Relaxed crystal structures

Ca4NiSn8P8 (R-3m), relaxed in r2SCAN:
{"group": "R-3m", "cell": {"a": 8.209, "c": 25.467}, "sites": [["Ca", "3a", 0, 0, 0], ["Ca", "9e", 0.5, 0, 0], ["Ni", "3b", 0, 0, 0.5], ["Sn", "6c", 0, 0, 0.2112], ["Sn", "18h", 0.506, 0.494, 0.2116], ["P", "6c", 0, 0, 0.4063], ["P", "18h", 0.4987, 0.5013, 0.4019]]}

Ca3YSn8P8 (R-3m), relaxed in r2SCAN:
{"group": "R-3m", "cell": {"a": 8.157, "c": 25.668}, "sites": [["Y", "3a", 0, 0, 0], ["Ca", "9e", 0.5, 0, 0], ["Sn", "6c", 0, 0, 0.2161], ["Sn", "18h", 0.5003, 0.4997, 0.2129], ["P", "6c", 0, 0, 0.4029], ["P", "18h", 0.5045, 0.4955, 0.401]]}

NaCa3Sn8P8 (R-3m), relaxed in r2SCAN:
{"group": "R-3m", "cell": {"a": 8.011, "c": 26.148}, "sites": [["Na", "3a", 0, 0, 0], ["Ca", "9e", 0.5, 0, 0], ["Sn", "6c", 0, 0, 0.2118], ["Sn", "18h", 0.501, 0.499, 0.2125], ["P", "6c", 0, 0, 0.4028], ["P", "18h", 0.4985, 0.5015, 0.4038]]}

Ca2Sn3GeP4 (R-3m), relaxed in r2SCAN:
{"group": "R-3m", "cell": {"a": 7.991, "c": 25.784}, "sites": [["Ca", "3a", 0, 0, 0], ["Ca", "9e", 0.5, 0, 0], ["Ge", "6c", 0, 0, 0.2181], ["Sn", "18h", 0.5018, 0.4982, 0.2106], ["P", "6c", 0, 0, 0.4053], ["P", "18h", 0.4959, 0.5041, 0.4035]]}

Na2HfP2 (P-3m1), relaxed in r2SCAN:
{"group": "P-3m1", "cell": {"a": 4.011, "c": 7.519}, "sites": [["Hf", "1a", 0, 0, 0], ["P", "2d", "1/3", "2/3", 0.1857], ["Na", "2d", "1/3", "2/3", 0.6305]]}

RbSi2P3 (C2/c), relaxed in r2SCAN:
{"group": "C2/c", "cell": {"a": 10.208, "b": 10.207, "c": 21.787, "beta": 96.73}, "sites": [["Rb", "8f", 0.4212, 0.3122, 0.4331], ["Rb", "8f", 0.1705, 0.5629, 0.4329], ["Si", "4e", 0, 0.4354, 0.25], ["Si", "4e", 0, 0.9398, 0.25], ["Si", "8f", 0.2477, 0.1876, 0.25], ["Si", "8f", 0.0301, 0.1876, 0.3702], ["Si", "8f", 0.2799, 0.9376, 0.3696], ["P", "8f", 0.1479, 0.3194, 0.3142], ["P", "8f", 0.8842, 0.0557, 0.3142], ["P", "8f", 0.3972, 0.0691, 0.3128], ["P", "8f", 0.1342, 0.8061, 0.3128], ["P", "8f", 0.1706, 0.0623, 0.4308], ["P", "8f", 0.9199, 0.3129, 0.4307]]}

SrCa3Sn6Ge2P8 (R-3m), relaxed in r2SCAN:
{"group": "R-3m", "cell": {"a": 8.032, "c": 25.87}, "sites": [["Sr", "3a", 0, 0, 0], ["Ca", "9e", 0.5, 0, 0], ["Ge", "6c", 0, 0, 0.2155], ["Sn", "18h", 0.501, 0.499, 0.2106], ["P", "6c", 0, 0, 0.4048], ["P", "18h", 0.4924, 0.5076, 0.4052]]}

Ca2Sn3GeP4 (C2/m), relaxed in r2SCAN:
{"group": "C2/m", "cell": {"a": 13.817, "b": 8.005, "c": 8.895, "beta": 104.62}, "sites": [["Ca", "2a", 0, 0, 0], ["Ca", "2b", 0, 0.5, 0], ["Ca", "4e", 0.25, 0.25, 0], ["Ge", "4i", 0.3893, 0, 0.3481], ["Sn", "4i", 0.8932, 0, 0.3632], ["Sn", "8j", 0.1426, 0.2547, 0.3688], ["P", "4i", 0.7011, 0, 0.208], ["P", "4i", 0.2054, 0, 0.2169], ["P", "8j", 0.449, 0.2438, 0.2104]]}

Ca2Sn3GeP4 (R-3m), relaxed in r2SCAN:
{"group": "R-3m", "cell": {"a": 7.924, "c": 26.684}, "sites": [["Ca", "3a", 0, 0, 0], ["Ca", "9e", 0.5, 0, 0], ["P", "6c", 0, 0, 0.2324], ["Sn", "18h", 0.4982, 0.5018, 0.2107], ["Ge", "6c", 0, 0, 0.404], ["P", "18h", 0.4925, 0.5075, 0.4035]]}
